Relaxed crystal structures

LuHSe2 (Cmc21), relaxed in r2SCAN+D3:
{"group": "Cmc2_1", "cell": {"a": 4.036, "b": 17.658, "c": 5.518}, "sites": [["Lu", "4a", 0, 0.1893, 0], ["H", "4a", 0, 0.4403, 0.272], ["Se", "4a", 0, 0.1975, 0.5012], ["Se", "4a", 0, 0.4205, 0.5307]]}

LuO(OH) (P21/m), relaxed in PBE:
{"group": "P2_1/m", "cell": {"a": 4.283, "b": 3.582, "c": 5.891, "beta": 109.43}, "sites": [["Lu", "2e", 0.1668, 0.25, 0.3128], ["O", "2e", 0.7332, 0.25, 0.4477], ["O", "2e", 0.7525, 0.25, 0.9386], ["H", "2e", 0.5202, 0.25, 0.9241]]}

Lu2PtH2Se (R3m), relaxed in r2SCAN+D3:
{"group": "R3m", "cell": {"a": 3.702, "c": 23.452}, "sites": [["Lu", "3a", 0, 0, 0], ["Lu", "3a", 0, 0, 0.1696], ["Pt", "3a", 0, 0, 0.7559], ["Se", "3a", 0, 0, 0.5817], ["H", "3a", 0, 0, 0.3343], ["H", "3a", 0, 0, 0.8317]]}

Lu2PtH2Se (P-6m2), relaxed in r2SCAN+D3:
{"group": "P-6m2", "cell": {"a": 3.734, "c": 7.554}, "sites": [["Lu", "2g", 0, 0, 0.247], ["Pt", "1c", "1/3", "2/3", 0], ["Se", "1d", "1/3", "2/3", 0.5], ["H", "2i", "2/3", "1/3", 0.2279]]}

Lu2OH2I2 (R3m), relaxed in r2SCAN+D3:
{"group": "R3m", "cell": {"a": 3.803, "c": 31.586}, "sites": [["Lu", "3a", 0, 0, 0.0882], ["Lu", "3a", 0, 0, 0.6709], ["O", "3a", 0, 0, 0.7396], ["H", "3a", 0, 0, 0.0175], ["H", "3a", 0, 0, 0.3624], ["I", "3a", 0, 0, 0.4892], ["I", "3a", 0, 0, 0.2694]]}

Lu2H2SeI2 (Imm2), relaxed in r2SCAN+D3:
{"group": "Imm2", "cell": {"a": 3.801, "b": 3.971, "c": 19.749}, "sites": [["Lu", "2a", 0, 0, 0], ["Lu", "2b", 0, 0.5, 0.66], ["Se", "2a", 0, 0, 0.5633], ["H", "2a", 0, 0, 0.1156], ["H", "2b", 0, 0.5, 0.4639], ["I", "2b", 0, 0.5, 0.2406], ["I", "2b", 0, 0.5, 0.888]]}

Lu2IrH3I2 (P3m1), relaxed in PBE:
{"group": "P3m1", "cell": {"a": 4.13, "c": 11.768}, "sites": [["Ir", "1a", 0, 0, 0], ["Lu", "1b", "1/3", "2/3", 0.1302], ["Lu", "1c", "2/3", "1/3", 0.8663], ["H", "1a", 0, 0, 0.144], ["H", "1a", 0, 0, 0.8583], ["H", "1c", "2/3", "1/3", 0.0495], ["I", "1c", "2/3", "1/3", 0.3113], ["I", "1b", "1/3", "2/3", 0.6898]]}

Lu2IrH3I2 (Cm), relaxed in r2SCAN+D3:
{"group": "Cm", "cell": {"a": 7.442, "b": 4.005, "c": 10.733, "beta": 88.74}, "sites": [["Ir", "2a", 0, 0, 0], ["Lu", "2a", 0.3291, 0, 0.1417], ["Lu", "2a", 0.6694, 0, 0.8531], ["H", "2a", 0.0253, 0, 0.153], ["H", "2a", -0.0088, 0, 0.8457], ["H", "2a", 0.7781, 0, 0.0414], ["I", "2a", 0.6688, 0, 0.3362], ["I", "2a", 0.3416, 0, 0.6622]]}

Lu(NH3)I3 (Pm), relaxed in r2SCAN+D3:
{"group": "Pm", "cell": {"a": 7.421, "b": 4.301, "c": 6.956, "beta": 69.6}, "sites": [["Lu", "1a", 0, 0, 0], ["I", "1b", 0.7578, 0.5, 0.2747], ["I", "1b", 0.1833, 0.5, 0.698], ["I", "1a", 0.2928, 0, 0.1739], ["N", "1a", 0.7779, 0, 0.814], ["H", "1a", 0.8502, 0, 0.6599], ["H", "2c", 0.6876, 0.1859, 0.8459]]}

Lu2SbHO2 (Fmm2), relaxed in r2SCAN+D3:
{"group": "Fmm2", "cell": {"a": 12.659, "b": 5.402, "c": 5.455}, "sites": [["Sb", "4a", 0, 0, 0], ["H", "4a", 0, 0, 0.3368], ["Lu", "8d", 0.3327, 0, -0.0053], ["O", "8b", 0.25, 0.25, 0.245]]}

Lu3H2O3I (R3m), relaxed in r2SCAN+D3:
{"group": "R3m", "cell": {"a": 3.69, "c": 33.226}, "sites": [["Lu", "3a", 0, 0, 0], ["Lu", "3a", 0, 0, 0.7596], ["Lu", "3a", 0, 0, 0.5114], ["H", "3a", 0, 0, 0.6606], ["H", "3a", 0, 0, 0.3406], ["O", "3a", 0, 0, 0.0611], ["O", "3a", 0, 0, 0.4483], ["O", "3a", 0, 0, 0.8333], ["I", "3a", 0, 0, 0.2495]]}

Lu2OH2I2 (P3m1), relaxed in r2SCAN+D3:
{"group": "P3m1", "cell": {"a": 3.788, "c": 10.655}, "sites": [["Lu", "1c", "2/3", "1/3", 0], ["Lu", "1a", 0, 0, 0.2617], ["O", "1c", "2/3", "1/3", 0.2084], ["H", "1a", 0, 0, 0.0686], ["H", "1b", "1/3", "2/3", 0.024], ["I", "1b", "1/3", "2/3", 0.4612], ["I", "1a", 0, 0, 0.7976]]}
